Relaxed surfaces of Ca4N2F (R-3m)

Miller indices refer to the conventional cell with roughly a = 3.6 Å, c = 35.4 Å. A slab's termination, or an adsorbate's site, needn't be the most stable one. Unless it was free, the lattice is the bulk crystal's, which may come from another functional.

A (0001) slab (4 Ca, 1 F and 2 N atoms), relaxed in RPBE:
7
Lattice="3.5504 0 0 -1.7752 3.0748 0 0 0 23.3829" pbc="T T F"
Ca 0 0 7.416
N 1.775 1.025 8.695
Ca 0 2.05 9.97
F 0 0 11.691
Ca 1.775 1.025 13.413
N 0 2.05 14.688
Ca 0 0 15.967

A (0001) slab with N added as an adsorbate (12 Ca, 3 F and 7 N atoms), relaxed in RPBE with the first 12 atoms held:
22
Lattice="0 6.1495 0 -5.3257 3.0748 0 0 0 23.3829" pbc="T T F"
Ca 0 0 6.166
Ca -1.775 3.075 6.166
Ca -3.55 6.15 6.166
N -1.775 1.025 7.445
N -3.55 4.1 7.445
N 0 4.1 7.445
Ca -3.55 2.05 8.72
Ca 0 2.05 8.72
Ca -1.775 5.125 8.72
F 0 0 10.441
F -1.775 3.075 10.441
F -3.55 6.15 10.441
Ca -1.775 1.036 12.196
Ca -3.56 4.094 12.196
Ca -5.317 7.17 12.196
N -3.551 2.05 13.417
N 0 2.05 13.417
N -1.777 5.126 13.415
Ca -1.776 2.941 14.759
Ca -5.21 3.142 14.759
Ca -3.667 6.217 14.761
N -1.776 5.125 14.968
